Relaxed structures: amorphous La35Al34Sr31 oxide

A learned potential made each cell by melting and quenching, and DFT then relaxed it at 0 K.

A cell of the glass, with its volume free (Al15La15O58Sr13), relaxed in r2SCAN+rVV10:
101
Lattice="11.5559 0 0 0 11.5559 0 0 0 11.5559" pbc="T T T"
O 6.387 8.814 0.303
O 9.665 1.408 0.363
O 4.269 4.34 0.408
Al 9.601 5.87 0.546
O 1.28 0.925 0.554
O 7.957 6.486 0.803
Al 1.887 10.848 0.839
O 3.637 10.88 0.837
La 7.85 11.336 0.814
O 6.722 1.886 0.927
La 4.089 8.525 0.95
O 2.57 6.663 1.249
Sr 6.752 4.318 1.417
O 0.592 3.436 1.567
Al 3.843 5.502 1.651
La 10.682 8.689 1.659
Al 1.541 2.019 1.928
O 10.428 6.015 2.084
O 5.265 6.374 2.2
O 1.131 10.261 2.347
O 3.238 2.08 2.416
La 9.869 2.273 2.514
Sr 6.915 8.206 2.711
O 9.461 0.013 2.789
Sr 4.622 0.023 3.023
Sr 0.995 5.462 2.967
O 6.874 10.724 3.037
O 3.315 4.73 3.137
O 9.206 8.235 3.246
O 0.522 1.443 3.296
O 8.368 4.07 3.268
O 4.322 9.048 3.252
O 5.744 3.378 3.509
Al 4.01 3.173 3.577
Al 0.822 11.326 3.737
Al 8.158 11.5 3.955
La 9.413 5.955 4.155
O 0.282 7.425 4.337
Al 7.279 3.211 4.395
La 2.27 8.794 4.402
O 2.445 11.544 4.447
O 8.052 1.636 4.5
La 5 5.858 4.74
O 0.131 10.29 4.921
O 11.202 4.518 4.983
O 6.897 7.244 5.003
O 3.691 3.111 5.286
Sr 9.926 8.874 5.418
O 8.305 10.597 5.446
O 5.026 0.17 5.477
La 1.323 2.61 5.481
O 3.012 6.923 5.574
La 6.068 9.703 5.771
O 7.081 4.152 5.865
Al 3.391 11.464 5.936
Sr 0.642 6.325 6.421
O 11.059 1.577 6.475
O 3.135 9.78 6.459
O 2.507 1.017 7.001
La 8.972 0.647 7.117
O 4.984 5.52 7.107
O 9.819 6.889 7.123
Sr 0.68 10.849 7.139
La 5.231 3.26 7.244
O 1.53 4.174 7.193
Sr 7.268 6.404 7.365
Sr 10.493 3.799 7.512
O 5.647 8.245 7.558
O 6.695 10.795 7.748
La 3.627 7.311 7.799
O 7.129 1.94 7.984
O 10.113 10.37 8.212
Al 6.195 0.639 8.657
Al 2.762 1.055 8.738
O 1.134 8.352 8.737
O 4.502 0.999 8.879
Al 1.933 4.146 8.877
O 10.02 2.077 9.132
La 9.972 8.239 9.232
O 1.846 11.217 9.304
O 3.139 5.327 9.441
O 2.231 2.536 9.517
O 0.398 4.741 9.531
La 5.979 9.43 9.51
O 7.739 7.693 9.623
O 5.657 3.735 9.655
Al 2.056 9.524 9.733
O 3.659 8.833 9.899
O 6.714 0.151 10.26
Sr 7.902 2.595 10.33
Al 4.663 4.989 10.344
Sr 10.893 11.449 10.404
O 5.454 6.522 10.654
Sr 1.336 6.67 10.72
La 11.307 3.001 10.925
O 10.569 7.045 11.188
Al 6.971 7.249 11.162
Sr 4.519 1.808 11.419
O 1.311 9.512 11.353
O 9.367 4.238 11.538
O 9.6 9.8 11.502

A cell of the glass, with its volume free (Al15La15O59Sr14), relaxed in r2SCAN+rVV10:
103
Lattice="11.7537 0 0 0 11.7537 0 0 0 11.7537" pbc="T T T"
O 4.308 5.549 0.043
La 11.477 2.817 0.086
O 9.856 7.795 0.219
O 4.322 1.943 0.373
Al 7.867 3.383 0.4
O 7.137 9.661 0.54
Al 2.596 5.462 0.573
Al 3.478 0.438 0.774
O 2.18 3.754 0.8
O 8.115 4.914 1.313
O 1.169 9.237 1.29
O 4.877 11.262 1.326
O 7.804 1.876 1.399
La 11.738 7.169 1.437
La 7.864 7.464 1.419
O 11.033 4.762 1.506
Al 3.386 2.796 1.665
Al 5.831 9.828 1.714
O 4.742 8.481 1.83
O 10.734 1.956 2.044
O 9.628 11.137 2.031
Sr 0.346 11.531 2.101
Al 9.228 1.095 2.209
O 2.641 1.181 2.185
O 2.395 6.253 2.158
Al 9.506 4.897 2.387
Sr 4.9 6.143 2.536
O 9.738 6.635 2.876
O 4.317 3.465 3.018
La 6.098 0.972 3.145
Sr 2.616 8.532 3.072
O 6.608 10.334 3.2
O 6.95 6.847 3.646
O 9.189 3.833 3.711
O 8.621 1.037 3.913
Sr 11.57 3.041 4
O 0.216 7.866 4.069
Sr 8.85 10.314 4.149
Al 10.601 6.789 4.398
O 0.251 0.692 4.538
O 4.052 7.083 4.707
Al 8.531 2.617 4.757
Sr 1.886 5.926 4.782
Sr 2.669 0.592 4.863
O 6.777 2.549 4.927
O 11.367 5.305 4.912
O 2.768 9.987 4.868
O 5.221 0.024 5.051
La 5.215 9.315 5.068
La 5.133 4.103 5.248
Al 7.518 7.001 5.28
O 9.304 6.884 5.62
O 7.438 8.705 5.795
O 10.489 10.048 5.981
La 0.998 9.346 6.121
O 3.847 2.172 6.248
O 9.594 2.783 6.161
O 3.207 4.71 6.375
O 6.585 5.916 6.415
La 10.967 0.658 6.567
O 0.871 3.011 6.621
La 6.104 1.113 6.916
La 10.214 4.994 6.933
Al 2.635 3.183 6.976
O 1.567 7.222 6.974
Sr 3.978 6.816 7.195
O 4.791 9.024 7.298
O 1.327 11.374 7.307
O 8.434 0.465 7.421
La 9.246 8.808 7.43
O 6.084 3.363 7.621
Al 6.688 4.964 7.947
Al 0.603 3.111 8.424
O 8.347 4.921 8.436
Sr 3.555 10.645 8.434
O 10.353 7.122 8.486
O 2.346 3.08 8.739
O 11.342 1.79 8.903
O 11.55 4.587 8.914
O 10.319 10.615 8.924
Al 8.694 11.307 8.88
O 5.154 0.689 8.996
Sr 8.825 2.532 8.987
O 7.73 9.868 9.047
O 5.504 5.67 9.106
La 0.768 6.932 9.098
Sr 6.198 8.201 9.308
O 1.713 9.102 9.505
La 0.633 11.426 9.736
Sr 4.492 2.89 9.835
O 8.276 0.49 10.283
O 4.762 9.663 10.332
Sr 9.304 5.801 10.48
La 6.162 11.477 10.836
Al 5.826 5.429 10.882
O 6.537 3.806 11.046
O 9.34 3.379 11.158
O 6.982 6.701 11.175
O 1.579 6.509 11.315
O 2.625 11.368 11.277
La 2.925 8.935 11.483
O 11.451 0.439 11.588
Sr 9.527 10.3 11.578

A cell of the glass, with its volume free (Al14La16O58Sr13), relaxed in r2SCAN+rVV10:
101
Lattice="11.6292 0 0 0 11.6292 0 0 0 11.6292" pbc="T T T"
O 8.269 5.726 0.06
La 10.244 7.226 0.286
O 9.681 11.434 0.399
La 0.29 0.943 0.554
O 10.798 2.969 0.618
Al 5.16 4.066 0.572
Sr 4.102 0.889 0.723
O 0.927 6.603 0.784
Sr 1.596 8.934 0.834
O 3.416 3.982 0.881
Sr 7.715 1.408 0.982
La 7.258 9.343 0.974
O 1.999 1.789 1.898
O 5.754 4.672 2.115
O 8.986 8.295 2.063
O 4.924 10.191 2.104
O 6.312 7.556 2.234
Al 2.572 3.385 2.343
O 1.141 4.408 2.404
La 7.998 5.607 2.393
O 10.457 5.718 2.422
Al 0.675 6.21 2.543
O 7.619 11.025 2.529
O 5.571 1.313 2.629
La 10.488 10.126 2.596
O 1.264 10.439 2.788
O 8.262 3.209 2.876
O 10.799 0.948 3.038
O 0.184 7.937 3.048
La 10.589 3.363 3.127
La 4.588 6.459 3.082
Al 5.893 11.308 3.082
O 2.276 6.507 3.53
O 3.323 3.374 3.923
Sr 5.808 3.112 4.059
Sr 1.42 0.768 4.18
La 2.043 8.821 4.312
La 7.352 8.839 4.331
Sr 8.765 0.693 4.543
O 8 6.432 4.554
O 9.412 9.893 4.579
O 6.249 11.027 4.787
Sr 10.382 7.049 4.903
O 4.504 8.28 4.964
O 0.027 4.973 5.072
O 5.004 5.604 5.252
La 2.261 4.816 5.435
O 9.826 3.003 5.533
O 2.654 10.73 5.717
O 0.073 0.026 6.244
Al 4.423 7.026 6.187
O 0.572 8.853 6.223
Al 10.935 4.099 6.549
O 7.836 8.428 6.539
Sr 4.85 10.297 6.524
La 7.238 5.759 6.554
Al 1.242 10.461 6.707
O 7.259 3.406 6.93
O 2.832 6.734 6.882
Sr 9.967 9.875 6.883
Al 8.834 2.659 6.964
O 0.973 3.348 6.955
O 10.008 5.645 7.04
O 8.794 0.894 7.096
O 5.51 7.255 7.549
O 10.066 3.255 8.077
O 4.405 4.25 8.126
Sr 11.338 1.189 8.254
Sr 0.836 7.554 8.418
O 6.781 11.079 8.443
O 9.957 8.005 8.512
O 1.348 10.436 8.45
La 2.592 2.92 8.635
Al 8.248 0.403 8.708
Al 9.706 6.289 8.653
La 7.431 8.683 8.76
O 7.919 6.008 9.039
O 4.252 10.181 9.004
O 4.591 1.352 9.115
La 6.095 3.073 9.196
La 3.992 6.336 9.213
O 9.625 11.008 9.178
Al 5.378 11.446 9.495
O 2.16 5.015 9.565
Al 2.58 10.066 9.615
O 8.038 1.782 9.742
O 10.746 5.728 9.98
O 2.587 8.305 10.049
O 1.061 2.183 10.228
Sr 9.433 3.689 10.418
O 6.124 7.698 10.545
Al 6.992 6.172 10.614
O 5.594 5.088 10.759
O 8.66 8.945 10.818
Al 9.867 10.232 10.76
O 5.913 11.086 11.123
O 2.558 10.843 11.2
O 11.262 9.384 11.427
La 1.012 4.454 11.453
Sr 4.497 9.209 11.523
O 5.811 2.593 11.578

A cell of the glass, with its volume free (Al15La15O59Sr14), relaxed in r2SCAN+rVV10:
103
Lattice="11.7241 0 0 0 11.7241 0 0 0 11.7241" pbc="T T T"
La 6.862 6.801 0.028
Al 4.519 8.813 0.019
O 3.752 1.124 0.347
La 6.02 11.693 0.378
O 7.357 2.043 0.496
O 10.562 9.184 0.534
O 10.143 1.92 0.739
Sr 10.02 4.528 0.706
O 3.677 10.216 0.673
O 4.529 7.284 0.887
O 1.308 3.525 1.009
O 7.465 4.693 0.978
O 0.061 6.252 1.048
Al 2.625 11.633 0.971
La 8.757 9.733 1.784
La 3.37 2.953 1.932
Al 7.174 3.181 1.857
O 7.806 7.652 1.935
O 3.002 5.329 2.297
Sr 0.545 8.471 2.278
O 6.46 11.003 2.435
Al 9.919 1.789 2.512
Al 3.954 6.788 2.511
O 2.589 0.348 2.623
O 5.687 2.948 2.758
O 9.663 0.132 2.99
O 8.489 2.758 2.958
La 0.619 4.901 3.034
O 2.964 8.127 3.032
Sr 4.198 10.17 3.249
O 11.15 2.58 3.466
O 9.82 5.56 3.836
La 7.478 6.315 3.806
O 5.093 6.369 3.796
O 10.334 9.328 3.797
O 2.391 3.076 4.077
O 0.718 6.966 4.148
Sr 6.895 0.923 4.193
La 1.085 0.869 4.327
Al 9.847 10.884 4.465
Sr 4.843 4.174 4.87
O 2.036 10.583 5.155
La 9.715 3.723 5.275
La 10.514 7.351 5.326
O 8.31 10.922 5.294
La 2.71 7.288 5.414
O 4.916 11.574 5.42
O 7.995 7.708 5.535
O 4.326 8.993 5.521
O 0.277 4.418 5.576
O 10.915 11.662 5.618
Al 1.818 3.61 5.66
O 7.212 4.678 5.689
Al 3.575 10.534 5.983
La 6.583 9.516 6.137
O 7.871 2.054 6.216
O 2.914 4.87 6.182
O 1.507 2.02 6.388
Al 7.046 3.421 6.929
O 9.858 5.705 6.875
O 0.8 7.643 7.055
Sr 0.474 10.26 7.16
O 5.354 3.269 7.303
La 9.145 0.366 7.382
O 10.584 2.731 7.64
O 3.289 10.705 7.664
Sr 5.055 0.883 7.756
Sr 7.742 6.347 7.809
Al 0.593 2.021 7.891
O 7.06 11.093 7.909
La 0.044 5.189 7.971
O 3.348 7.228 7.951
O 6.204 8.319 8.162
O 7.951 3.873 8.396
Sr 3.595 4.549 8.491
O 9.755 10.102 8.523
Al 1.752 7.733 8.605
O 0.288 0.508 8.71
O 1.252 3.406 8.774
Al 4.793 7.572 8.922
Al 9.512 3.267 8.989
O 2.989 1.358 9.352
O 1.047 9.179 9.375
O 5.483 6.058 9.586
O 1.247 6.407 9.633
La 7.748 9.609 9.567
O 9.147 1.769 9.831
La 2.661 10.802 9.774
O 10.311 4.444 10.018
O 5.624 1.416 10.119
O 3.956 8.606 10.116
O 8.441 7.385 10.191
Sr 6.477 3.658 10.357
Sr 10.967 10.831 10.543
Al 4.022 1.982 10.553
Sr 10.884 7.389 10.725
Sr 0.646 2.213 10.901
O 3.988 3.674 10.977
Al 8.794 1.324 11.476
O 6.223 9.288 11.533
O 8.467 11.314 11.483
Sr 2.298 5.565 11.654
O 1.25 11.609 11.671

A cell of the glass, with its volume free (Al15La15O58Sr13), relaxed in r2SCAN+rVV10:
101
Lattice="11.5827 0 0 0 11.5827 0 0 0 11.5827" pbc="T T T"
O 4.065 6.433 0.026
Al 3.967 0.091 0.056
Al 2.281 2.494 0.082
Sr 9.847 4.466 0.147
La 10.551 8.824 0.22
O 8.862 2.254 0.253
Sr 3.51 8.8 0.293
Sr 10.987 1.036 0.397
O 1.132 8.484 0.532
La 1.727 6.113 1.273
O 6.362 8.781 1.347
O 6.332 2.036 1.36
O 1.674 1.984 1.643
O 3.57 11.25 1.689
Al 8.053 2.073 1.795
La 4.822 3.841 1.86
O 10.54 10.621 1.911
O 0.127 4.42 2.022
O 6.687 5.772 2.206
O 10.294 7.871 2.348
O 3.003 8.115 2.493
O 10.747 1.867 2.721
O 8.366 3.565 2.726
O 8.107 0.613 2.789
Al 0.595 2.9 2.77
Al 2.71 0.73 2.87
O 3.975 2.048 2.946
Sr 8.392 9.651 2.851
O 3.235 5.279 2.972
La 0.943 8.973 3.079
Al 10.968 0.184 3.167
La 5.114 7.467 3.164
O 1.129 11.488 3.23
La 5.701 0.356 3.316
Al 7.255 4.703 3.503
Sr 10.409 5.778 3.682
O 5.723 4.106 4.034
O 1.032 6.714 4.039
O 5.394 9.722 4.199
O 1.29 2.716 4.392
Al 2.592 5.971 4.446
O 3.288 0.261 4.576
Sr 9.05 2.135 4.648
O 7.07 7.776 4.678
O 10.467 0.05 4.816
O 8.262 5.248 4.854
Sr 4.189 2.798 5.193
O 3.732 7.111 5.179
O 6.247 1.414 5.291
Al 6.56 9.293 5.429
O 7.925 10.37 5.358
O 0.815 9.414 5.477
La 1.233 0.423 5.75
O 10.876 4.281 5.661
Al 7.886 6.698 5.749
Sr 3.439 9.576 5.74
Al 0.935 3.706 5.822
O 2.211 4.939 5.869
La 10.062 9.818 6.276
O 9.373 7.445 6.369
Sr 0.882 7.2 6.564
O 5.856 9.109 7.017
La 7.216 0.59 7.149
O 8.939 2.308 7.082
O 1.151 2.658 7.265
O 7.111 6.228 7.28
La 9.35 4.632 7.381
Sr 4.44 6.619 7.446
O 2.704 11.252 7.507
O 11.4 11.278 7.552
O 2.683 8.337 8.013
O 11.282 5.862 8.142
O 8.613 10.134 8.196
O 5.48 1.067 8.59
La 7.833 8.021 8.622
Sr 3.137 1.625 8.748
La 10.551 1.567 8.665
Sr 4.687 10.208 8.804
O 3.475 4.868 8.973
La 1.227 9.945 8.971
La 1.138 4.4 9.258
O 10.932 8.384 9.274
O 10.306 3.713 9.376
O 8.321 0.83 9.451
Al 10.728 6.688 9.594
Al 8.982 10.83 9.782
O 6.028 8.51 10.12
O 9.019 6.503 10.161
O 10.657 11.042 10.278
O 1.105 2.188 10.387
O 2.953 10.825 10.46
La 6.547 1.941 10.608
Al 4.054 4.966 10.616
O 5.644 4.25 10.918
O 0.13 5.943 10.873
O 8.278 9.813 11.031
O 3.837 1.787 11.237
O 5.607 11.09 11.238
Al 6.573 9.624 11.415
O 2.682 4.199 11.547
Sr 6.633 6.482 11.561

A cell of the glass, with its volume free (Al15La15O59Sr14), relaxed in r2SCAN+rVV10:
103
Lattice="11.6293 0 0 0 11.6293 0 0 0 11.6293" pbc="T T T"
Sr 3.107 9.616 0.023
O 2.334 3.348 0.132
La 0.404 4.758 0.19
O 9.831 3.985 0.454
Sr 11.117 11.298 0.483
O 1.911 0.046 0.567
O 5.225 5.331 0.7
O 8.458 10.361 0.714
La 6.765 0.448 0.773
Al 7.427 8.897 0.845
O 0.642 9.075 0.902
O 5.933 9.745 1.352
O 4.56 1.282 1.681
O 7.985 7.508 1.723
O 1.402 6.141 1.849
La 3.674 6.656 1.868
Sr 10.392 7.443 1.925
Sr 1.791 1.987 2.132
O 7.664 4.685 2.142
Sr 5.671 3.464 2.153
O 3.497 9.097 2.417
O 7.695 1.551 2.48
O 0.107 3.676 2.635
O 11.571 0.408 2.824
La 9.343 3.386 2.937
Al 5.148 9.558 2.946
La 1.247 9.975 2.997
O 10.505 9.345 3.304
Al 4.309 0.836 3.376
O 3.995 4.885 3.409
Sr 9.281 11.382 3.385
Sr 7.11 6.404 3.695
O 5.339 11.117 3.841
O 2.671 0.349 3.862
La 1.002 5.331 3.94
O 10.275 6.008 3.991
O 5.753 8.318 3.98
O 4.749 2.275 4.424
O 1.091 8.108 4.509
O 9.784 1.806 4.849
Al 3.813 3.805 4.777
O 2.109 3.403 5.003
La 0.456 1.323 5.055
O 8.227 4.329 5.275
La 10.427 8.45 5.35
Sr 6.987 1.249 5.403
Al 9.436 5.577 5.478
O 8.34 10.856 5.583
O 2.556 6.29 5.884
O 8.47 7.011 5.885
Sr 3.717 10.801 5.859
O 11.204 10.791 6.041
Al 1.779 7.838 6.098
Sr 6.869 8.918 6.178
O 4.507 4.466 6.314
O 10.59 5.219 6.739
Al 4.026 6.115 6.836
Al 9.589 10.923 6.799
O 2.662 9.068 6.929
Sr 9.479 2.944 7.048
O 5.523 6.986 6.997
O 2.107 0.433 7.104
O 0.151 2.416 7.094
O 0.33 7.816 7.122
O 5.406 0.203 7.172
Sr 4.371 2.311 7.416
Sr 1.265 4.589 7.422
La 7.016 5.21 7.553
O 9.485 9.325 7.615
O 6.972 2.765 7.868
O 9.585 0.447 8.12
Al 1.323 1.642 8.078
La 0.828 10.088 8.1
O 3.308 6.22 8.469
O 6.498 9.666 8.463
O 2.435 2.804 8.73
La 10.408 6.774 8.721
Al 5.603 11.135 8.784
O 8.596 5.684 9.138
O 0.559 0.75 9.418
Al 10.492 1.262 9.383
O 10.212 3.003 9.416
Sr 5.299 7.847 9.389
Al 6.675 2.204 9.523
O 5.955 5.489 9.591
O 0.952 5.663 9.623
Al 2.197 6.897 9.67
La 8.486 10.094 9.71
O 6.813 0.424 9.794
O 1.472 8.479 9.836
O 4.182 10.906 9.829
O 4.965 2.447 9.867
O 10.824 9.757 10.132
La 4.056 4.609 10.417
La 2.991 1.282 10.68
O 7.282 8.233 10.839
O 9.631 1.085 10.943
Al 9.259 2.857 10.902
O 7.508 2.953 10.887
Al 0.097 8.521 10.983
O 3.298 6.995 11.068
O 10.783 7.052 11.151
La 7.56 5.687 11.502
